Relaxed crystal structures

AgCNO (R-3), relaxed in r2SCAN+rVV10:
{"group": "R-3", "cell": {"a": 15.284, "c": 5.649}, "sites": [["Ag", "18f", 0.0606, 0.2036, 0.0035], ["C", "18f", 0.0488, 0.836, 0.2722], ["O", "18f", 0.0541, 0.6069, 0.331], ["N", "18f", 0.0538, 0.809, 0.4638]]}

Be(NO3)F (R32), relaxed in r2SCAN+rVV10:
{"group": "R32", "cell": {"a": 9.378, "c": 13.484}, "sites": [["Be", "9d", 0.1746, 0, 0], ["F", "9d", 0.848, 0, 0], ["N", "9e", 0.4214, 0, 0.5], ["O", "9e", 0.5498, 0, 0.5], ["O", "18f", 0.2712, -0.0174, 0.0968]]}

Be2(NO3)3F (C2), relaxed in r2SCAN+rVV10:
{"group": "C2", "cell": {"a": 11.122, "b": 7.459, "c": 5.754, "beta": 92.24}, "sites": [["Be", "4c", -0.1093, 0, 0.1166], ["F", "2a", 0, 0.0843, 0], ["N", "2b", 0, -0.0134, 0.5], ["O", "2b", 0, 0.1483, 0.5], ["O", "4c", -0.0602, -0.1057, 0.3495], ["N", "4c", -0.2541, 0.2466, 0.0149], ["O", "4c", -0.2144, 0.144, 0.1777], ["O", "4c", -0.2154, 0.245, -0.1782], ["O", "4c", -0.3384, 0.3517, 0.073]]}

Be(NO3)F (R3), relaxed in r2SCAN+rVV10:
{"group": "R3", "cell": {"a": 8.69, "c": 13.042}, "sites": [["Be", "9b", 0.1551, -0.046, 0], ["F", "9b", 0.1841, 0.1422, -0.0212], ["N", "9b", 0.3048, 0.0464, 0.172], ["O", "9b", 0.1689, -0.0723, 0.124], ["O", "9b", 0.4362, 0.157, 0.1285], ["O", "9b", 0.2899, 0.0379, 0.2695]]}

Be(NO3)F (I212121), relaxed in r2SCAN+rVV10:
{"group": "I2_12_12_1", "cell": {"a": 4.68, "b": 7.768, "c": 10.017}, "sites": [["Be", "4c", 0, 0.25, 0.0856], ["F", "4b", 0.25, 0.1823, 0], ["N", "4a", -0.0034, 0, 0.25], ["O", "4a", 0.2539, 0, 0.25], ["O", "8d", 0.1521, 0.3987, 0.1776]]}

Be(NO3)F (P212121), relaxed in r2SCAN+rVV10:
{"group": "P2_12_12_1", "cell": {"a": 4.602, "b": 8.318, "c": 8.82}, "sites": [["Be", "4a", 0.1013, 0.2218, 0.0905], ["N", "4a", 0.0434, 0.9596, 0.2338], ["O", "4a", 0.048, 0.547, 0.3749], ["O", "4a", 0.1094, 0.3342, 0.2437], ["O", "4a", 0.2437, 0.0066, 0.8071], ["F", "4a", 0.0795, 0.7917, 0.54]]}

SiONH (P-62c), relaxed in r2SCAN+rVV10:
{"group": "P-62c", "cell": {"a": 8.098, "c": 5.181}, "sites": [["Si", "6h", 0.1169, 0.4395, 0.25], ["N", "6h", 0.3425, 0.4753, 0.25], ["H", "6h", 0.348, 0.3526, 0.25], ["O", "6g", 0.313, 0, 0]]}

Si3O4N2H2 (I-42m), relaxed in r2SCAN+rVV10:
{"group": "I-42m", "cell": {"a": 8.728, "c": 8.411}, "sites": [["Si", "4d", 0, 0.5, 0.25], ["Si", "8f", 0.2503, 0, 0], ["O", "16j", 0.0644, 0.3609, 0.1421], ["N", "8i", 0.1423, 0.1423, 0.9192], ["H", "8i", 0.1821, 0.1821, 0.8135]]}

Si3O4N2H2 (I-42d), relaxed in r2SCAN+rVV10:
{"group": "I-42d", "cell": {"a": 4.825, "c": 22.072}, "sites": [["Si", "4a", 0, 0, 0], ["Si", "8c", 0, 0, 0.332], ["O", "16e", 0.2473, 0.1275, 0.0413], ["N", "8d", 0.6513, 0.25, 0.125], ["H", "8d", 0.861, 0.25, 0.125]]}

Si3O4N2H2 (Cc), relaxed in r2SCAN+rVV10:
{"group": "Cc", "cell": {"a": 6.939, "b": 7.085, "c": 10.767, "beta": 107.28}, "sites": [["Si", "4a", 0, 0.0815, 0], ["Si", "4a", 0.0993, 0.4022, 0.8356], ["Si", "4a", 0.3139, 0.1928, 0.6675], ["O", "4a", 0.0274, 0.1991, 0.8777], ["O", "4a", 0.1884, 0.0614, 0.5452], ["O", "4a", 0.2888, 0.4668, 0.9604], ["O", "4a", 0.4987, 0.2761, 0.618], ["N", "4a", 0.1701, 0.3704, 0.699], ["N", "4a", 0.4114, 0.0646, 0.8054], ["H", "4a", 0.1596, 0.4859, 0.6416], ["H", "4a", 0.3361, 0.0713, 0.8729]]}

Si3O4N2H2 (C2/c), relaxed in r2SCAN+rVV10:
{"group": "I2/a", "cell": {"a": 8.596, "b": 5.119, "c": 10.748, "beta": 91.76}, "sites": [["Si", "4e", 0.25, 0.9856, 0], ["Si", "8f", 0.0163, 0.2545, 0.1688], ["N", "8f", 0.9775, 0.0793, 0.2985], ["H", "8f", 0.9523, 0.1839, 0.3756], ["O", "8f", 0.1796, 0.162, 0.1089], ["O", "8f", 0.8863, 0.2008, 0.0568]]}

Si3O4N2H2 (C2/c), relaxed in r2SCAN+rVV10:
{"group": "C2/c", "cell": {"a": 10.087, "b": 10.76, "c": 5.116, "beta": 119.98}, "sites": [["Si", "4e", 0, 0.2208, 0.25], ["Si", "8f", 0.2269, 0.418, 0.2242], ["O", "8f", 0.1025, 0.3089, 0.1651], ["O", "8f", 0.1052, 0.1359, 0.539], ["N", "8f", 0.1998, 0.4492, 0.8739], ["H", "8f", 0.1206, 0.3912, 0.7173]]}

Si3O4N2H2 (I-42m), relaxed in r2SCAN:
{"group": "I-42m", "cell": {"a": 8.79, "c": 8.483}, "sites": [["Si", "4d", 0, 0.5, 0.25], ["Si", "8f", 0.2505, 0, 0], ["O", "16j", 0.0599, 0.3603, 0.1428], ["N", "8i", 0.1433, 0.1433, 0.9232], ["H", "8i", 0.1835, 0.1835, 0.8192]]}
